Relaxed surfaces of La2Ir2Cu (Immm)

Miller indices refer to the conventional cell with roughly a = 4.3 Å, b = 5.8 Å, c = 8.6 Å. A slab's termination, or an adsorbate's site, needn't be the most stable one. Unless it was free, the lattice is the bulk crystal's, which may come from another functional.

A (112) slab (4 Cu, 8 Ir and 8 La atoms), relaxed in RPBE:
20
Lattice="5.6603 0 0 -1.3548 7.2065 0 0 0 25.1607" pbc="T T F"
La 3.727 3.515 8.153
Ir -0.648 6.036 8.242
Cu 0.782 1.447 8.584
La 2.32 6.84 8.739
Ir 1.002 4.005 9.236
Ir 2.657 1.951 10.434
La -0.318 6.358 10.988
Cu 2.608 4.51 11.197
La -0.261 2.643 11.453
Ir 2.625 7.105 11.851
Ir 4.165 4.838 13.31
La 2.746 2.093 13.708
Cu 5.536 0.226 13.964
La 1.447 5.584 14.173
Ir -0.173 2.785 14.726
Ir 1.482 0.731 15.925
La 4.47 5.102 16.422
Cu 1.702 3.289 16.577
Ir 1.777 5.906 16.919
La 4.418 1.221 17.007

A (112) slab with OH added as an adsorbate (8 Cu, 1 H, 16 Ir, 16 La and 1 O atoms), relaxed in RPBE with the first 20 atoms held:
42
Lattice="4.3055 7.2065 0 -7.015 7.2065 0 0 0 25.1607" pbc="T T F"
La -1.933 3.515 6.903
La -3.288 10.722 6.903
Ir -0.648 6.036 6.992
Ir -2.002 13.243 6.992
Cu 0.782 1.447 7.334
Cu -0.573 8.653 7.334
La -3.34 6.84 7.489
La 2.32 6.84 7.489
Ir 1.002 4.005 7.986
Ir -0.353 11.211 7.986
Ir -4.358 9.157 9.184
Ir 1.303 9.157 9.184
La -5.978 6.358 9.738
La -0.318 6.358 9.738
Cu -3.052 4.51 9.947
Cu 2.608 4.51 9.947
La -0.261 2.643 10.203
La -1.616 9.85 10.203
Ir -3.035 7.105 10.601
Ir 2.625 7.105 10.601
Ir -1.504 4.895 12.053
Ir -2.842 12.009 12.05
La 1.389 9.314 12.43
La -4.273 9.282 12.483
Cu -0.101 0.195 12.718
Cu -1.474 7.473 12.707
La -4.27 5.593 12.942
La 1.489 5.594 12.923
Ir -0.193 2.79 13.384
Ir -1.55 10.042 13.474
Ir 0.164 7.973 14.641
Ir -5.537 7.958 14.702
La -1.223 5.139 15.097
Cu 1.571 3.339 15.278
Cu 0.407 10.524 15.256
La -2.551 12.202 15.469
Ir -3.942 5.926 15.646
La -1.196 1.246 15.71
Ir 1.721 5.951 15.667
La -2.519 8.511 15.868
O -2.639 10.465 17.218
H -3.403 10.608 17.802

A (112) slab with O2H added as an adsorbate (8 Cu, 1 H, 16 Ir, 16 La and 2 O atoms), relaxed in RPBE with the first 20 atoms held:
43
Lattice="4.3055 7.2065 0 -7.015 7.2065 0 0 0 25.1607" pbc="T T F"
La -1.933 3.515 6.903
La -3.288 10.722 6.903
Ir -0.648 6.036 6.992
Ir -2.002 13.243 6.992
Cu 0.782 1.447 7.334
Cu -0.573 8.653 7.334
La -3.34 6.84 7.489
La 2.32 6.84 7.489
Ir 1.002 4.005 7.986
Ir -0.353 11.211 7.986
Ir -4.358 9.157 9.184
Ir 1.303 9.157 9.184
La -5.978 6.358 9.738
La -0.318 6.358 9.738
Cu -3.052 4.51 9.947
Cu 2.608 4.51 9.947
La -0.261 2.643 10.203
La -1.616 9.85 10.203
Ir -3.035 7.105 10.601
Ir 2.625 7.105 10.601
Ir -2.844 12.02 12.041
Ir -1.498 4.885 12.056
La 1.384 9.308 12.447
La -4.25 9.282 12.512
Cu -0.117 0.204 12.711
Cu -1.474 7.467 12.718
La -4.248 5.589 12.927
La 1.468 5.589 12.91
Ir -0.199 2.794 13.399
Ir -1.527 10.033 13.47
Ir 0.174 7.973 14.638
Ir -5.584 7.937 14.704
La -1.219 5.171 15.128
Cu 1.571 3.305 15.295
Cu 0.379 10.514 15.279
La -2.553 12.261 15.322
Ir -3.946 5.903 15.629
Ir 1.743 5.889 15.647
La 3.079 8.455 15.736
La -2.59 8.53 16.013
O -2.932 10.704 17.515
H -3.888 10.738 17.739
O -2.46 9.433 18.129

A (112) slab with O2H added as an adsorbate (8 Cu, 1 H, 16 Ir, 16 La and 2 O atoms), relaxed in RPBE with the first 20 atoms held:
43
Lattice="4.3055 7.2065 0 -7.015 7.2065 0 0 0 25.1607" pbc="T T F"
La -1.933 3.515 6.903
La -3.288 10.722 6.903
Ir -0.648 6.036 6.992
Ir -2.002 13.243 6.992
Cu 0.782 1.447 7.334
Cu -0.573 8.653 7.334
La -3.34 6.84 7.489
La 2.32 6.84 7.489
Ir 1.002 4.005 7.986
Ir -0.353 11.211 7.986
Ir -4.358 9.157 9.184
Ir 1.303 9.157 9.184
La -5.978 6.358 9.738
La -0.318 6.358 9.738
Cu -3.052 4.51 9.947
Cu 2.608 4.51 9.947
La -0.261 2.643 10.203
La -1.616 9.85 10.203
Ir -3.035 7.105 10.601
Ir 2.625 7.105 10.601
Ir -1.498 4.889 12.059
Ir -2.833 12.013 12.05
La 1.38 9.312 12.43
La -4.278 9.281 12.487
Cu -0.11 0.198 12.715
Cu -1.481 7.474 12.713
La -4.261 5.593 12.934
La 1.49 5.59 12.923
Ir -0.21 2.788 13.393
Ir -1.559 10.042 13.457
Ir 0.162 8.004 14.637
Ir -5.558 7.959 14.692
La -1.21 5.175 15.127
Cu 1.569 3.322 15.294
Cu 0.39 10.548 15.253
La -2.523 12.251 15.505
Ir 1.669 5.913 15.646
Ir -3.93 5.953 15.637
La 3.056 8.476 15.707
La -2.574 8.548 15.885
O -2.591 10.441 17.216
H -4.228 11.444 17.58
O -3.296 11.516 17.948
